Relaxed crystal structures

TiMo2Al (F-43m), relaxed in r2SCAN:
{"group": "F-43m", "cell": {"a": 6.283}, "sites": [["Mo", "4a", 0, 0, 0], ["Al", "4b", 0.5, 0.5, 0.5], ["Mo", "4c", 0.25, 0.25, 0.25], ["Ti", "4d", 0.75, 0.75, 0.75]]}

MoTc2Si (Fm-3m), relaxed in r2SCAN:
{"group": "Fm-3m", "cell": {"a": 6.06}, "sites": [["Si", "4a", 0, 0, 0], ["Mo", "4b", 0.5, 0.5, 0.5], ["Tc", "8c", 0.25, 0.25, 0.25]]}

MoTc2Al (Fm-3m), relaxed in r2SCAN:
{"group": "Fm-3m", "cell": {"a": 6.141}, "sites": [["Al", "4a", 0, 0, 0], ["Mo", "4b", 0.5, 0.5, 0.5], ["Tc", "8c", 0.25, 0.25, 0.25]]}

Mo8Tc16AlSi7H (Cm), no spin, relaxed in r2SCAN:
{"group": "Cm", "cell": {"a": 12.164, "b": 12.148, "c": 8.607, "beta": 134.94}, "sites": [["Mo", "2a", 0, 0, 0], ["Mo", "2a", 0.0039, 0, 0.5034], ["Mo", "2a", 0.4816, 0, 0.9748], ["Mo", "2a", 0.5026, 0, 0.5008], ["Mo", "4b", 0.2521, 0.2508, 0.5006], ["Mo", "4b", 0.253, 0.2497, 0.0027], ["Tc", "4b", 0.0006, 0.3751, 0.7493], ["Tc", "4b", 0.0035, 0.1247, 0.2526], ["Tc", "4b", 0.0044, 0.1262, 0.7535], ["Tc", "4b", 0.2487, 0.1257, 0.7467], ["Tc", "4b", 0.2512, 0.373, 0.2467], ["Tc", "4b", 0.2514, 0.3728, 0.7543], ["Tc", "4b", 0.2517, 0.1243, 0.2517], ["Tc", "4b", 0.4994, 0.1258, 0.2469], ["Al", "2a", 0.7574, 0, 0.5194], ["Si", "2a", 0.2502, 0, 0.4958], ["Si", "2a", 0.2512, 0, 0.0029], ["Si", "2a", 0.7527, 0, 0.9998], ["Si", "4b", 0.003, 0.2495, 0.002], ["Si", "4b", 0.4994, 0.249, 0.498], ["H", "2a", 0.6843, 0, 0.2511]]}

Mo8Tc16AlSi7 (Fm-3m), no spin, relaxed in r2SCAN:
{"group": "Fm-3m", "cell": {"a": 12.141}, "sites": [["Al", "4a", 0, 0, 0], ["Si", "4b", 0.5, 0.5, 0.5], ["Si", "24d", 0, 0.25, 0.25], ["Mo", "8c", 0.25, 0.25, 0.25], ["Mo", "24e", 0.2497, 0, 0], ["Tc", "32f", 0.1261, 0.1261, 0.1261], ["Tc", "32f", 0.3755, 0.3755, 0.3755]]}

MoTc2Ge (Fm-3m), relaxed in r2SCAN:
{"group": "Fm-3m", "cell": {"a": 6.132}, "sites": [["Ge", "4a", 0, 0, 0], ["Mo", "4b", 0.5, 0.5, 0.5], ["Tc", "8c", 0.25, 0.25, 0.25]]}

MoTc2Si (Fm-3m), relaxed in revTPSS:
{"group": "Fm-3m", "cell": {"a": 6.042}, "sites": [["Si", "4a", 0, 0, 0], ["Mo", "4b", 0.5, 0.5, 0.5], ["Tc", "8c", 0.25, 0.25, 0.25]]}

Fe2MoSi (Fm-3m), relaxed in r2SCAN:
{"group": "Fm-3m", "cell": {"a": 5.812}, "sites": [["Si", "4a", 0, 0, 0], ["Mo", "4b", 0.5, 0.5, 0.5], ["Fe", "8c", 0.25, 0.25, 0.25]]}

VMoTc2 (Fm-3m), relaxed in r2SCAN:
{"group": "Fm-3m", "cell": {"a": 6.124}, "sites": [["V", "4a", 0, 0, 0], ["Mo", "4b", 0.5, 0.5, 0.5], ["Tc", "8c", 0.25, 0.25, 0.25]]}

MoTc2Be (Fm-3m), relaxed in r2SCAN:
{"group": "Fm-3m", "cell": {"a": 5.986}, "sites": [["Be", "4a", 0, 0, 0], ["Mo", "4b", 0.5, 0.5, 0.5], ["Tc", "8c", 0.25, 0.25, 0.25]]}
